Relaxed structures: Fd-3m MgAl2O4(110) on Pm-3m CsPbBr3(110)

1 cell of MgAl2O4(110) on 1 of CsPbBr3(110), with [1-10] along [001]; the film is strained by +3.2% and +3.2% in the plane and −1.5% along its normal. The learned potential PET-MAD placed the film on the substrate, for up to three pairs of terminations. DFT then relaxed up to 6 Å on each side of the interface, with the rest of the substrate held and the rest of the film rigid, and the same atoms of each slab alone.

The interface (28 Al, 15 Br, 5 Cs, 14 Mg, 56 O and 5 Pb atoms), relaxed in r2SCAN+rVV10:
123
Lattice="5.8804 0 0 0 8.3162 0 0 0 53.76" pbc="T T F"
Br 2.937 7.054 6.794
Pb 2.934 4.54 8.007
Br 5.876 4.296 8.404
Cs 5.878 8.3 8.578
Br 2.932 1.883 10
Br 2.944 5.786 10.55
Br 0 0 12.277
Pb 2.94 0 12.277
Cs 0 4.158 12.277
Br 2.94 2.079 14.356
Br 2.94 6.237 14.356
Cs 0 0 16.435
Br 0 4.158 16.435
Pb 2.94 4.158 16.435
Br 2.94 2.079 18.514
Br 2.94 6.237 18.514
Br 0 0 20.593
Pb 2.94 0 20.593
Cs 0 4.158 20.593
Br 3.063 2.198 22.568
Br 2.606 6.193 22.755
Cs 0.347 0.553 24.088
Br 5.747 4.015 24.336
Pb 2.536 4.465 25.096
Br 4.085 7.082 26.081
O 1.527 5.345 27.035
O 1.401 0.533 27.399
Al 1.486 7.024 27.502
Mg 1.382 3.885 28.457
Mg 4.337 6.142 28.579
Al 0.072 0.853 28.742
O 2.913 2.645 28.652
O 5.75 2.639 28.658
O 0.106 7.162 28.704
Al 2.715 0.863 28.763
O 2.72 7.201 28.805
O 4.338 0.815 29.68
Al 4.332 2.911 29.82
O 1.379 0.63 30.02
O 4.324 4.828 30.048
O 1.379 5.048 30.126
Al 1.381 6.976 30.12
O 3.034 2.993 31.385
O 5.597 2.994 31.389
Al 2.848 4.898 31.392
Al 5.784 4.898 31.392
O 0.052 6.856 31.429
Mg 4.311 8.02 31.373
Mg 1.373 1.937 31.459
O 2.694 6.853 31.451
O 4.312 4.797 32.659
O 1.371 5.048 32.66
Al 4.312 2.843 32.798
Al 1.371 7.001 32.798
O 1.372 0.639 32.937
O 4.311 0.889 32.937
Al 2.841 0.764 34.202
Al 5.782 0.764 34.202
O 3.003 2.707 34.201
O 5.621 2.705 34.202
Mg 1.373 3.846 34.202
Mg 4.31 5.998 34.202
O 0.062 7.138 34.203
O 2.68 7.139 34.202
O 1.372 0.639 35.466
O 4.311 0.89 35.468
Al 4.311 2.843 35.605
Al 1.371 7.001 35.606
O 4.312 4.797 35.745
O 1.371 5.047 35.744
Mg 1.37 1.84 37.009
O 3.002 2.98 37.01
O 5.62 2.981 37.009
Al 2.841 4.922 37.009
Al 5.781 4.922 37.009
O 0.063 6.865 37.008
O 2.681 6.863 37.009
Mg 4.313 8.004 37.009
O 4.312 4.797 38.273
O 1.371 5.048 38.275
Al 4.312 2.843 38.413
Al 1.371 7.001 38.412
O 1.372 0.639 38.552
O 4.311 0.889 38.551
Al 2.841 0.764 39.816
Al 5.782 0.764 39.816
O 3.003 2.707 39.816
O 5.621 2.705 39.816
Mg 1.373 3.846 39.816
Mg 4.31 5.998 39.816
O 0.062 7.138 39.817
O 2.68 7.139 39.816
O 1.372 0.639 41.081
O 4.311 0.89 41.082
Al 4.311 2.843 41.219
Al 1.371 7.001 41.22
O 4.312 4.797 41.359
O 1.371 5.047 41.358
Mg 1.371 1.929 42.574
O 3.023 2.987 42.609
O 5.599 2.988 42.611
Al 2.839 4.886 42.623
Al 5.784 4.886 42.623
O 0.046 6.854 42.592
O 2.697 6.855 42.591
Mg 4.313 8.03 42.639
O 4.311 4.796 43.93
O 1.371 5.064 43.907
Al 1.37 6.967 43.903
O 1.369 0.589 43.993
Al 4.312 2.892 44.186
O 4.314 0.836 44.318
Al 0.053 0.871 45.259
Al 2.691 0.87 45.255
O 2.882 2.647 45.334
O 5.741 2.65 45.339
Mg 4.307 6.087 45.334
O 2.745 7.218 45.331
O 5.879 7.212 45.34
Mg 1.375 3.908 45.674
Al 1.376 7.029 46.523
O 1.373 0.541 46.595
O 1.391 5.401 46.967

The strained slab of Fd-3m MgAl2O4(110) alone (28 Al, 14 Mg and 56 O atoms), relaxed in r2SCAN+rVV10:
98
Lattice="5.8804 0 0 0 8.3162 0 0 0 33.6" pbc="T T F"
O 2.247 5.476 6.935
O 1.451 0.541 7.121
Al 1.565 7.04 7.245
Mg 1.534 3.945 8.087
Mg 4.112 5.963 8.174
O 0.052 7.036 8.233
O 5.818 2.724 8.324
Al 0.112 0.937 8.394
O 2.963 2.651 8.389
Al 2.746 0.897 8.511
O 2.798 7.343 8.549
O 4.416 0.876 9.374
Al 4.389 2.925 9.521
O 1.339 0.627 9.71
O 4.319 4.826 9.755
O 1.401 5.074 9.809
Al 1.371 6.984 9.809
Mg 4.318 8.029 11.037
O 3.034 2.996 11.095
O 5.608 3.012 11.076
Al 2.851 4.902 11.088
Al 5.785 4.916 11.071
O 0.05 6.865 11.1
O 2.688 6.872 11.144
Mg 1.374 1.947 11.152
O 4.314 4.808 12.347
O 1.372 5.058 12.348
Al 4.313 2.853 12.486
Al 1.373 7.012 12.486
O 1.373 0.649 12.625
O 4.312 0.899 12.624
Al 2.843 0.775 13.889
Al 5.783 0.774 13.889
O 3.005 2.717 13.889
O 5.623 2.715 13.889
Mg 1.374 3.856 13.889
Mg 4.311 6.008 13.889
O 0.063 7.149 13.89
O 2.681 7.149 13.889
O 1.373 0.649 15.154
O 4.312 0.9 15.155
Al 4.313 2.853 15.293
Al 1.373 7.011 15.293
O 4.314 4.807 15.432
O 1.372 5.057 15.431
Mg 1.371 1.85 16.696
O 3.003 2.99 16.697
O 5.621 2.991 16.697
Al 2.843 4.932 16.697
Al 5.783 4.933 16.696
O 0.065 6.875 16.696
O 2.683 6.873 16.696
Mg 4.314 8.014 16.697
O 4.314 4.808 17.961
O 1.372 5.058 17.962
Al 4.313 2.853 18.1
Al 1.373 7.012 18.1
O 1.373 0.649 18.239
O 4.312 0.899 18.238
Al 2.843 0.775 19.503
Al 5.783 0.774 19.504
O 3.005 2.717 19.503
O 5.623 2.715 19.503
Mg 1.374 3.856 19.504
Mg 4.311 6.008 19.503
O 0.063 7.149 19.504
O 2.681 7.149 19.504
O 1.373 0.649 20.768
O 4.312 0.9 20.769
Al 4.313 2.853 20.907
Al 1.373 7.011 20.907
O 4.314 4.807 21.046
O 1.372 5.057 21.045
Mg 1.372 1.94 22.261
O 3.024 2.998 22.297
O 5.6 2.998 22.298
Al 2.84 4.896 22.311
Al 5.786 4.896 22.311
O 0.047 6.864 22.279
O 2.698 6.865 22.278
Mg 4.314 8.041 22.326
O 4.313 4.807 23.618
O 1.373 5.074 23.595
Al 1.372 6.978 23.591
O 1.371 0.599 23.68
Al 4.314 2.902 23.874
O 4.315 0.847 24.005
Al 0.055 0.882 24.947
Al 2.693 0.88 24.942
O 2.883 2.658 25.022
O 5.742 2.66 25.026
Mg 4.309 6.097 25.022
O 0 7.223 25.027
O 2.746 7.229 25.018
Mg 1.376 3.918 25.362
Al 1.378 7.039 26.21
O 1.374 0.552 26.282
O 1.393 5.411 26.655
